Relaxed structures from a DFT study of C at the coherent interface of Ir(111) with Ru(0001)

They can include metastable forms and reference structures, such as a clean host or a free molecule. Learned potentials proposed many of the starting structures, and made any amorphous part.

A periodic cell (Ir72Ru48), relaxed in r2SCAN with the first 24 atoms held:
120
Lattice="8.1561 4.7089 0 -8.1561 4.7089 0 0 0 21.8295" pbc="T T T"
Ru -1.365 2.355 18.34
Ru 1.353 2.355 18.34
Ru 4.072 2.355 18.34
Ru -5.443 4.709 18.34
Ru -2.725 4.709 18.34
Ru -0.006 4.709 18.34
Ru 2.713 4.709 18.34
Ru 5.431 4.709 18.34
Ru 8.15 4.709 18.34
Ru -1.365 7.064 18.34
Ru 1.353 7.064 18.34
Ru 4.072 7.064 18.34
Ir -0.006 1.57 20.512
Ir 2.712 1.57 20.512
Ir -4.084 3.924 20.512
Ir -1.365 3.924 20.512
Ir 1.353 3.924 20.512
Ir 4.072 3.924 20.512
Ir 6.791 3.924 20.512
Ir -2.725 6.279 20.512
Ir -0.006 6.279 20.512
Ir 2.713 6.279 20.512
Ir 5.431 6.279 20.512
Ir 1.353 8.633 20.512
Ir 1.354 0.785 0.933
Ir -2.724 3.14 0.933
Ir -0.005 3.14 0.933
Ir 2.714 3.14 0.933
Ir 5.432 3.14 0.933
Ir -4.083 5.495 0.932
Ir -1.365 5.494 0.932
Ir 1.354 5.494 0.932
Ir 4.073 5.494 0.932
Ir 6.792 5.495 0.932
Ir -0.005 7.849 0.933
Ir 2.713 7.849 0.933
Ir -1.364 2.356 3.147
Ir 1.355 2.355 3.147
Ir 4.074 2.356 3.147
Ir -5.442 4.71 3.147
Ir -2.724 4.71 3.147
Ir -0.005 4.71 3.147
Ir 2.714 4.71 3.147
Ir 5.433 4.71 3.147
Ir 8.152 4.71 3.147
Ir -1.364 7.064 3.147
Ir 1.355 7.064 3.147
Ir 4.073 7.064 3.147
Ir -0.006 1.57 5.364
Ir 2.712 1.57 5.364
Ir -4.084 3.924 5.364
Ir -1.366 3.924 5.364
Ir 1.353 3.924 5.364
Ir 4.072 3.924 5.364
Ir 6.79 3.924 5.364
Ir -2.725 6.279 5.364
Ir -0.006 6.278 5.364
Ir 2.712 6.278 5.364
Ir 5.431 6.278 5.364
Ir 1.353 8.633 5.364
Ir 1.353 0.785 7.579
Ir -2.724 3.139 7.579
Ir -0.006 3.14 7.579
Ir 2.713 3.14 7.579
Ir 5.431 3.139 7.579
Ir -4.084 5.494 7.579
Ir -1.365 5.494 7.579
Ir 1.353 5.494 7.579
Ir 4.072 5.494 7.579
Ir 6.791 5.494 7.579
Ir -0.006 7.848 7.579
Ir 2.713 7.848 7.579
Ir -1.364 2.355 9.828
Ir 1.355 2.356 9.828
Ir 4.073 2.355 9.828
Ir -5.442 4.71 9.828
Ir -2.723 4.71 9.829
Ir -0.005 4.71 9.829
Ir 2.714 4.71 9.829
Ir 5.433 4.71 9.829
Ir 8.151 4.71 9.829
Ir -1.364 7.064 9.829
Ir 1.355 7.065 9.828
Ir 4.073 7.064 9.829
Ru -0.009 1.568 11.999
Ru 2.71 1.569 11.999
Ru -4.086 3.923 11.999
Ru -1.368 3.923 11.999
Ru 1.351 3.923 11.999
Ru 4.07 3.923 11.999
Ru 6.788 3.923 11.999
Ru -2.727 6.277 11.999
Ru -0.008 6.277 11.999
Ru 2.71 6.277 11.999
Ru 5.429 6.277 11.999
Ru 1.351 8.632 11.999
Ru -1.367 2.354 14.11
Ru 1.352 2.354 14.109
Ru 4.071 2.354 14.11
Ru -5.445 4.708 14.109
Ru -2.726 4.708 14.11
Ru -0.008 4.708 14.11
Ru 2.711 4.708 14.11
Ru 5.43 4.708 14.11
Ru 8.148 4.708 14.109
Ru -1.367 7.063 14.11
Ru 1.352 7.063 14.11
Ru 4.071 7.063 14.11
Ru -0.007 1.569 16.23
Ru 2.711 1.569 16.23
Ru -4.085 3.924 16.23
Ru -1.367 3.924 16.23
Ru 1.352 3.924 16.23
Ru 4.071 3.924 16.23
Ru 6.789 3.924 16.23
Ru -2.726 6.278 16.23
Ru -0.007 6.278 16.23
Ru 2.711 6.278 16.23
Ru 5.43 6.278 16.23
Ru 1.352 8.633 16.23

A slab (CIr72Ru48), relaxed in r2SCAN with the first 24 atoms held:
121
Lattice="8.1561 4.7089 0 -8.1561 4.7089 0 0 0 32.53" pbc="T T F"
Ru -1.365 2.354 12.793
Ru 1.354 2.354 12.793
Ru 4.073 2.354 12.793
Ru -5.443 4.709 12.793
Ru -2.724 4.709 12.793
Ru -0.005 4.709 12.793
Ru 2.713 4.709 12.793
Ru 5.432 4.709 12.793
Ru 8.151 4.709 12.793
Ru -1.365 7.063 12.793
Ru 1.354 7.063 12.793
Ru 4.073 7.063 12.793
Ir -0.005 1.57 14.965
Ir 2.713 1.569 14.965
Ir -4.083 3.924 14.965
Ir -1.365 3.924 14.965
Ir 1.354 3.924 14.965
Ir 4.073 3.924 14.965
Ir 6.791 3.924 14.965
Ir -2.724 6.278 14.965
Ir -0.005 6.278 14.965
Ir 2.713 6.278 14.965
Ir 5.432 6.278 14.965
Ir 1.354 8.633 14.965
Ru -0.006 1.569 6.504
Ru 2.713 1.569 6.504
Ru -4.084 3.923 6.504
Ru -1.365 3.923 6.504
Ru 1.354 3.923 6.504
Ru 4.072 3.923 6.504
Ru 6.791 3.923 6.504
Ru -2.725 6.277 6.504
Ru -0.006 6.277 6.504
Ru 2.713 6.278 6.504
Ru 5.432 6.277 6.504
Ru 1.353 8.631 6.504
Ru -1.365 2.353 8.546
Ru 1.354 2.353 8.545
Ru 4.072 2.354 8.546
Ru -5.443 4.708 8.545
Ru -2.724 4.708 8.545
Ru -0.006 4.708 8.545
Ru 2.713 4.708 8.545
Ru 5.432 4.708 8.545
Ru 8.151 4.708 8.545
Ru -1.365 7.062 8.545
Ru 1.354 7.063 8.545
Ru 4.073 7.062 8.545
Ru -0.008 1.568 10.677
Ru 2.711 1.568 10.677
Ru -4.086 3.922 10.676
Ru -1.367 3.922 10.677
Ru 1.352 3.922 10.676
Ru 4.07 3.922 10.677
Ru 6.789 3.922 10.676
Ru -2.726 6.277 10.676
Ru -0.007 6.277 10.677
Ru 2.711 6.277 10.676
Ru 5.43 6.277 10.677
Ru 1.352 8.631 10.677
Ir 1.356 0.785 17.207
Ir -2.722 3.14 17.211
Ir -0.003 3.141 17.216
Ir 2.716 3.14 17.216
Ir 5.435 3.14 17.211
Ir -4.08 5.494 17.216
Ir -1.362 5.494 17.216
Ir 1.356 5.494 17.211
Ir 4.075 5.494 17.216
Ir 6.792 5.493 17.216
Ir -0.004 7.848 17.216
Ir 2.716 7.848 17.216
Ir 0 0.002 19.428
Ir -4.079 2.355 19.432
Ir -1.358 2.353 19.43
Ir 1.357 2.352 19.428
Ir 4.073 2.353 19.43
Ir -5.442 4.711 19.428
Ir -2.72 4.707 19.432
Ir -0.002 4.71 19.432
Ir 2.715 4.71 19.432
Ir 5.435 4.708 19.432
Ir -1.363 7.064 19.432
Ir 1.357 7.067 19.43
Ir -0.008 1.573 21.654
Ir 2.723 1.573 21.654
Ir -4.079 3.923 21.661
Ir -1.364 3.929 21.656
Ir 1.357 3.926 21.661
Ir 4.08 3.928 21.656
Ir 6.793 3.923 21.661
Ir -2.715 6.279 21.656
Ir -0.005 6.274 21.656
Ir 2.719 6.273 21.656
Ir 5.43 6.278 21.656
Ir 1.357 8.626 21.654
Ir 1.357 0.784 23.823
Ir -1.346 0.791 23.873
Ir -5.451 3.149 23.871
Ir -2.726 3.142 23.855
Ir 0.001 3.124 23.871
Ir 2.715 3.123 23.872
Ir 5.441 3.142 23.852
Ir -4.094 5.5 23.872
Ir -1.362 5.492 23.866
Ir 1.358 5.487 23.855
Ir 4.075 5.494 23.866
Ir 0.012 7.858 23.873
Ir -1.411 2.383 26.028
Ir 4.126 2.383 26.027
Ir -2.709 4.71 26.043
Ir -0.008 4.717 26.043
Ir 2.724 4.717 26.043
Ir 5.427 4.708 26.042
Ir 1.358 7.005 26.028
Ir -1.366 7.056 26.042
Ir 4.081 7.054 26.043
Ir 1.357 2.436 26.107
Ir -5.369 4.667 26.107
Ir 8.086 4.669 26.106
C 1.36 0.786 27.108

A slab (CIr72Ru48), relaxed in r2SCAN with the first 24 atoms held:
121
Lattice="8.1561 4.7089 0 -8.1561 4.7089 0 0 0 32.53" pbc="T T F"
Ru -1.365 2.354 12.793
Ru 1.354 2.354 12.793
Ru 4.073 2.354 12.793
Ru -5.443 4.709 12.793
Ru -2.724 4.709 12.793
Ru -0.005 4.709 12.793
Ru 2.713 4.709 12.793
Ru 5.432 4.709 12.793
Ru 8.151 4.709 12.793
Ru -1.365 7.063 12.793
Ru 1.354 7.063 12.793
Ru 4.073 7.063 12.793
Ir -0.005 1.57 14.965
Ir 2.713 1.569 14.965
Ir -4.083 3.924 14.965
Ir -1.365 3.924 14.965
Ir 1.354 3.924 14.965
Ir 4.073 3.924 14.965
Ir 6.791 3.924 14.965
Ir -2.724 6.278 14.965
Ir -0.005 6.278 14.965
Ir 2.713 6.278 14.965
Ir 5.432 6.278 14.965
Ir 1.354 8.633 14.965
C 8.148 4.708 5.491
Ru -0.006 1.667 6.438
Ru 6.704 3.875 6.438
Ru 1.436 8.585 6.438
Ru 2.772 1.605 6.51
Ru -4.085 3.921 6.501
Ru -1.363 3.926 6.499
Ru 1.349 3.926 6.501
Ru 4.07 3.92 6.5
Ru -0.007 6.21 6.509
Ru -2.73 6.28 6.501
Ru 2.715 6.28 6.499
Ru 5.371 6.313 6.509
Ru -1.366 2.355 8.538
Ru 1.355 2.354 8.538
Ru -5.444 4.711 8.538
Ru 5.431 4.711 8.537
Ru -1.365 7.063 8.537
Ru 1.353 7.063 8.537
Ru 4.078 2.359 8.551
Ru -2.725 4.71 8.554
Ru -0.007 4.703 8.55
Ru 2.713 4.709 8.554
Ru 8.15 4.709 8.57
Ru 4.066 7.066 8.55
Ru -0.009 1.569 10.671
Ru 2.708 1.567 10.689
Ru -4.091 3.925 10.676
Ru -1.368 3.918 10.677
Ru 1.351 3.918 10.676
Ru 4.074 3.925 10.677
Ru 6.787 3.922 10.671
Ru -2.723 6.28 10.677
Ru -0.008 6.28 10.689
Ru 2.707 6.279 10.677
Ru 5.432 6.276 10.689
Ru 1.352 8.631 10.671
Ir -1.363 0.787 17.215
Ir 1.356 0.786 17.215
Ir -5.44 3.14 17.214
Ir -2.722 3.14 17.214
Ir -0.003 3.142 17.214
Ir 2.715 3.141 17.214
Ir 5.433 3.14 17.214
Ir -4.082 5.495 17.214
Ir -1.363 5.495 17.214
Ir 1.356 5.496 17.214
Ir 4.074 5.495 17.214
Ir -0.003 7.849 17.215
Ir -0.002 0.003 19.43
Ir -4.08 2.357 19.432
Ir -1.362 2.357 19.431
Ir 1.357 2.357 19.431
Ir 4.076 2.357 19.432
Ir -5.439 4.711 19.431
Ir -2.721 4.712 19.429
Ir -0.002 4.712 19.432
Ir 2.716 4.711 19.429
Ir 5.435 4.712 19.431
Ir -1.362 7.066 19.431
Ir 1.357 7.066 19.431
Ir -2.721 1.572 21.657
Ir -0.003 1.572 21.657
Ir 2.716 1.572 21.658
Ir -6.8 3.927 21.657
Ir -4.081 3.927 21.658
Ir -1.362 3.927 21.657
Ir 1.356 3.927 21.658
Ir 4.075 3.927 21.657
Ir 6.794 3.927 21.657
Ir -2.722 6.281 21.657
Ir -0.003 6.281 21.657
Ir 2.716 6.281 21.657
Ir -1.362 0.788 23.865
Ir 1.357 0.788 23.865
Ir -5.44 3.142 23.865
Ir -2.721 3.143 23.865
Ir -0.003 3.142 23.865
Ir 2.716 3.143 23.865
Ir 5.435 3.142 23.865
Ir -4.08 5.497 23.865
Ir -1.362 5.497 23.865
Ir 1.357 5.497 23.865
Ir 4.075 5.497 23.865
Ir -0.003 7.851 23.865
Ir -0.002 0.003 26.036
Ir -4.08 2.358 26.036
Ir -1.362 2.358 26.035
Ir 1.357 2.358 26.036
Ir 4.075 2.358 26.035
Ir -5.44 4.712 26.035
Ir -2.721 4.712 26.036
Ir -0.002 4.712 26.036
Ir 2.716 4.712 26.035
Ir 5.435 4.712 26.035
Ir -1.362 7.067 26.036
Ir 1.357 7.067 26.035

A slab (CIr72Ru48), relaxed in r2SCAN with the first 24 atoms held:
121
Lattice="8.1561 4.7089 0 -8.1561 4.7089 0 0 0 32.53" pbc="T T F"
Ru -1.365 2.354 12.793
Ru 1.354 2.354 12.793
Ru 4.073 2.354 12.793
Ru -5.443 4.709 12.793
Ru -2.724 4.709 12.793
Ru -0.005 4.709 12.793
Ru 2.713 4.709 12.793
Ru 5.432 4.709 12.793
Ru 8.151 4.709 12.793
Ru -1.365 7.063 12.793
Ru 1.354 7.063 12.793
Ru 4.073 7.063 12.793
Ir -0.005 1.57 14.965
Ir 2.713 1.569 14.965
Ir -4.083 3.924 14.965
Ir -1.365 3.924 14.965
Ir 1.354 3.924 14.965
Ir 4.073 3.924 14.965
Ir 6.791 3.924 14.965
Ir -2.724 6.278 14.965
Ir -0.005 6.278 14.965
Ir 2.713 6.278 14.965
Ir 5.432 6.278 14.965
Ir 1.354 8.633 14.965
Ru -0.006 1.569 6.504
Ru 2.713 1.569 6.504
Ru -4.084 3.924 6.504
Ru -1.366 3.924 6.504
Ru 1.353 3.924 6.504
Ru 4.071 3.923 6.504
Ru 6.79 3.923 6.504
Ru -2.725 6.278 6.504
Ru -0.006 6.278 6.504
Ru 2.712 6.278 6.504
Ru 5.431 6.278 6.504
Ru 1.353 8.632 6.504
Ru -1.365 2.354 8.545
Ru 1.353 2.354 8.545
Ru 4.072 2.354 8.545
Ru -5.443 4.709 8.545
Ru -2.724 4.708 8.545
Ru -0.006 4.708 8.545
Ru 2.713 4.708 8.545
Ru 5.432 4.708 8.545
Ru 8.15 4.709 8.545
Ru -1.365 7.063 8.545
Ru 1.353 7.063 8.545
Ru 4.072 7.063 8.545
Ru -0.008 1.568 10.676
Ru 2.711 1.568 10.676
Ru -4.086 3.923 10.676
Ru -1.367 3.922 10.676
Ru 1.352 3.922 10.676
Ru 4.071 3.923 10.676
Ru 6.789 3.923 10.676
Ru -2.726 6.277 10.676
Ru -0.008 6.277 10.676
Ru 2.711 6.277 10.676
Ru 5.429 6.277 10.676
Ru 1.352 8.632 10.676
Ir 1.356 0.785 17.216
Ir -5.44 3.14 17.212
Ir -2.723 3.14 17.214
Ir -0.004 3.14 17.216
Ir 2.716 3.141 17.214
Ir 5.434 3.14 17.212
Ir -4.082 5.494 17.213
Ir -1.362 5.495 17.212
Ir 1.356 5.495 17.213
Ir 4.074 5.495 17.213
Ir 6.793 5.494 17.216
Ir -0.004 7.848 17.214
Ir -0.002 0.003 19.43
Ir -4.077 2.353 19.432
Ir -1.36 2.355 19.43
Ir 1.356 2.355 19.429
Ir 4.072 2.353 19.431
Ir -5.439 4.71 19.431
Ir -2.717 4.709 19.43
Ir -0.003 4.712 19.431
Ir 2.712 4.709 19.431
Ir 5.434 4.71 19.431
Ir -1.362 7.07 19.431
Ir 1.357 7.069 19.43
Ir -4.09 3.932 21.64
Ir 4.085 3.931 21.641
Ir -0.002 6.269 21.64
Ir -2.721 1.575 21.662
Ir -0.002 1.572 21.66
Ir 2.716 1.575 21.662
Ir -1.366 3.923 21.663
Ir 1.36 3.924 21.662
Ir 6.797 3.924 21.662
Ir -2.721 6.28 21.657
Ir 2.716 6.28 21.657
Ir 1.353 8.633 21.663
Ir -1.356 0.79 23.864
Ir 1.351 0.79 23.864
Ir -5.445 3.144 23.86
Ir -2.719 3.139 23.86
Ir -0.002 3.134 23.864
Ir 2.712 3.139 23.859
Ir 5.44 3.144 23.86
Ir -4.086 5.498 23.86
Ir -1.361 5.489 23.86
Ir 1.357 5.489 23.86
Ir 4.08 5.499 23.86
Ir -0.003 7.853 23.86
Ir -4.079 2.356 26.031
Ir 4.075 2.358 26.032
Ir -5.389 4.681 26.03
Ir -2.721 4.711 26.032
Ir 2.717 4.709 26.032
Ir 5.383 4.681 26.03
Ir -0.003 4.77 26.03
Ir -1.361 7.066 26.031
Ir 1.357 7.065 26.032
Ir -1.441 2.404 26.157
Ir 1.436 2.402 26.155
Ir 0 9.327 26.157
C -0.004 1.571 27.126

A slab (CIr72Ru48), relaxed in r2SCAN with the first 24 atoms held:
121
Lattice="8.1561 4.7089 0 -8.1561 4.7089 0 0 0 32.53" pbc="T T F"
Ru -1.365 2.354 12.793
Ru 1.354 2.354 12.793
Ru 4.073 2.354 12.793
Ru -5.443 4.709 12.793
Ru -2.724 4.709 12.793
Ru -0.005 4.709 12.793
Ru 2.713 4.709 12.793
Ru 5.432 4.709 12.793
Ru 8.151 4.709 12.793
Ru -1.365 7.063 12.793
Ru 1.354 7.063 12.793
Ru 4.073 7.063 12.793
Ir -0.005 1.57 14.965
Ir 2.713 1.569 14.965
Ir -4.083 3.924 14.965
Ir -1.365 3.924 14.965
Ir 1.354 3.924 14.965
Ir 4.073 3.924 14.965
Ir 6.791 3.924 14.965
Ir -2.724 6.278 14.965
Ir -0.005 6.278 14.965
Ir 2.713 6.278 14.965
Ir 5.432 6.278 14.965
Ir 1.354 8.633 14.965
C 1.352 0.783 5.453
Ru -0.09 1.615 6.397
Ru 2.793 1.616 6.399
Ru 1.35 8.536 6.396
Ru -2.722 1.575 6.512
Ru -4.037 3.895 6.501
Ru -1.372 3.914 6.512
Ru 4.076 3.913 6.513
Ru 6.74 3.894 6.501
Ru 1.352 3.978 6.501
Ru -2.731 6.286 6.513
Ru 0.001 6.277 6.512
Ru 2.702 6.277 6.512
Ru 1.353 2.354 8.533
Ru -5.444 4.708 8.533
Ru -2.723 4.712 8.55
Ru -0.011 4.709 8.55
Ru 2.717 4.708 8.55
Ru 8.148 4.707 8.532
Ru 4.07 7.059 8.55
Ru -1.378 2.36 8.583
Ru 4.084 2.361 8.585
Ru 5.429 4.712 8.55
Ru 1.353 7.049 8.583
Ru -1.363 7.059 8.55
Ru -0.004 1.565 10.663
Ru 2.706 1.565 10.664
Ru -4.092 3.925 10.674
Ru -1.367 3.927 10.684
Ru 1.351 3.916 10.674
Ru 4.069 3.927 10.684
Ru 6.793 3.925 10.675
Ru -2.723 6.274 10.684
Ru -0.013 6.275 10.684
Ru 2.715 6.275 10.684
Ru 5.425 6.274 10.684
Ru 1.351 8.636 10.663
Ir 1.356 0.786 17.216
Ir -2.722 3.14 17.215
Ir -0.004 3.141 17.214
Ir 2.715 3.141 17.214
Ir 5.433 3.14 17.215
Ir -4.082 5.494 17.214
Ir -1.363 5.495 17.215
Ir 1.356 5.496 17.216
Ir 4.074 5.495 17.215
Ir 6.793 5.495 17.214
Ir -0.004 7.849 17.214
Ir 2.715 7.849 17.214
Ir -0.002 0.002 19.432
Ir -4.081 2.357 19.431
Ir -1.362 2.357 19.43
Ir 1.357 2.357 19.432
Ir 4.076 2.357 19.43
Ir -5.44 4.711 19.432
Ir -2.721 4.712 19.431
Ir -0.003 4.711 19.431
Ir 2.716 4.711 19.431
Ir 5.435 4.711 19.431
Ir -1.362 7.066 19.431
Ir 1.357 7.065 19.43
Ir -2.722 1.572 21.658
Ir -0.003 1.572 21.658
Ir 2.716 1.572 21.658
Ir -6.8 3.926 21.658
Ir -4.081 3.926 21.658
Ir -1.362 3.926 21.658
Ir 1.356 3.926 21.658
Ir 4.075 3.926 21.658
Ir 6.794 3.926 21.658
Ir -2.722 6.281 21.658
Ir -0.003 6.281 21.658
Ir 2.716 6.281 21.658
Ir -1.362 0.788 23.866
Ir 1.357 0.788 23.867
Ir -5.44 3.142 23.866
Ir -2.721 3.142 23.866
Ir -0.003 3.142 23.865
Ir 2.716 3.142 23.865
Ir 5.435 3.142 23.866
Ir -4.08 5.497 23.865
Ir -1.362 5.497 23.866
Ir 1.357 5.496 23.866
Ir 4.075 5.497 23.866
Ir -0.002 7.851 23.866
Ir -0.003 0.003 26.036
Ir -4.08 2.357 26.036
Ir -1.362 2.358 26.036
Ir 1.357 2.358 26.036
Ir 4.076 2.358 26.036
Ir -5.439 4.712 26.036
Ir -2.721 4.712 26.036
Ir -0.002 4.712 26.036
Ir 2.716 4.712 26.036
Ir 5.435 4.712 26.036
Ir -1.362 7.066 26.036
Ir 1.357 7.067 26.036

A slab (Ir72Ru48), relaxed in r2SCAN with the first 24 atoms held:
120
Lattice="8.1561 4.7089 0 -8.1561 4.7089 0 0 0 32.53" pbc="T T F"
Ru -1.365 2.354 12.793
Ru 1.354 2.354 12.793
Ru 4.073 2.354 12.793
Ru -5.443 4.709 12.793
Ru -2.724 4.709 12.793
Ru -0.005 4.709 12.793
Ru 2.713 4.709 12.793
Ru 5.432 4.709 12.793
Ru 8.151 4.709 12.793
Ru -1.365 7.063 12.793
Ru 1.354 7.063 12.793
Ru 4.073 7.063 12.793
Ir -0.005 1.57 14.965
Ir 2.713 1.569 14.965
Ir -4.083 3.924 14.965
Ir -1.365 3.924 14.965
Ir 1.354 3.924 14.965
Ir 4.073 3.924 14.965
Ir 6.791 3.924 14.965
Ir -2.724 6.278 14.965
Ir -0.005 6.278 14.965
Ir 2.713 6.278 14.965
Ir 5.432 6.278 14.965
Ir 1.354 8.633 14.965
Ru -0.006 1.567 6.504
Ru 2.713 1.568 6.503
Ru -4.084 3.923 6.504
Ru -1.366 3.923 6.504
Ru 1.354 3.923 6.504
Ru 4.072 3.923 6.504
Ru 6.791 3.923 6.504
Ru -2.725 6.277 6.504
Ru -0.006 6.277 6.503
Ru 2.713 6.277 6.504
Ru 5.431 6.277 6.503
Ru 1.353 8.632 6.504
Ru -1.365 2.353 8.545
Ru 1.354 2.353 8.545
Ru 4.073 2.353 8.545
Ru -5.443 4.708 8.545
Ru -2.724 4.708 8.545
Ru -0.005 4.708 8.545
Ru 2.713 4.708 8.545
Ru 5.432 4.708 8.545
Ru 8.151 4.708 8.545
Ru -1.365 7.062 8.545
Ru 1.354 7.062 8.545
Ru 4.073 7.062 8.545
Ru -0.008 1.568 10.675
Ru 2.711 1.568 10.675
Ru -4.086 3.922 10.676
Ru -1.367 3.922 10.676
Ru 1.352 3.922 10.675
Ru 4.07 3.922 10.676
Ru 6.789 3.922 10.676
Ru -2.726 6.277 10.675
Ru -0.008 6.277 10.675
Ru 2.711 6.277 10.675
Ru 5.43 6.277 10.675
Ru 1.352 8.631 10.676
Ir 1.355 0.785 17.214
Ir -2.723 3.139 17.214
Ir -0.004 3.139 17.214
Ir 2.715 3.139 17.214
Ir 5.434 3.139 17.214
Ir -4.082 5.494 17.214
Ir -1.363 5.494 17.214
Ir 1.355 5.494 17.214
Ir 4.074 5.494 17.214
Ir 6.793 5.494 17.214
Ir -0.004 7.848 17.214
Ir 2.715 7.848 17.214
Ir -1.362 2.355 19.431
Ir 1.357 2.355 19.431
Ir 4.075 2.355 19.431
Ir -5.44 4.709 19.431
Ir -2.721 4.709 19.431
Ir -0.003 4.709 19.431
Ir 2.716 4.709 19.431
Ir 5.435 4.709 19.431
Ir 8.153 4.709 19.431
Ir -1.362 7.064 19.431
Ir 1.357 7.064 19.431
Ir 4.075 7.064 19.431
Ir -0.003 1.569 21.658
Ir 2.715 1.569 21.658
Ir -4.081 3.924 21.658
Ir -1.363 3.924 21.658
Ir 1.356 3.924 21.658
Ir 4.075 3.924 21.658
Ir 6.793 3.924 21.658
Ir -2.722 6.278 21.658
Ir -0.003 6.278 21.658
Ir 2.715 6.278 21.658
Ir 5.434 6.278 21.658
Ir 1.356 8.633 21.658
Ir 1.356 0.784 23.866
Ir -2.722 3.139 23.866
Ir -0.003 3.139 23.866
Ir 2.716 3.139 23.866
Ir 5.434 3.139 23.866
Ir -4.081 5.493 23.866
Ir -1.362 5.493 23.866
Ir 1.356 5.493 23.866
Ir 4.075 5.493 23.866
Ir 6.794 5.493 23.866
Ir -0.003 7.848 23.866
Ir 2.716 7.848 23.866
Ir -1.362 2.354 26.036
Ir 1.357 2.354 26.036
Ir 4.075 2.354 26.036
Ir -5.44 4.709 26.036
Ir -2.721 4.709 26.036
Ir -0.003 4.709 26.036
Ir 2.716 4.709 26.036
Ir 5.435 4.709 26.036
Ir 8.153 4.709 26.036
Ir -1.362 7.063 26.036
Ir 1.357 7.063 26.036
Ir 4.075 7.063 26.036
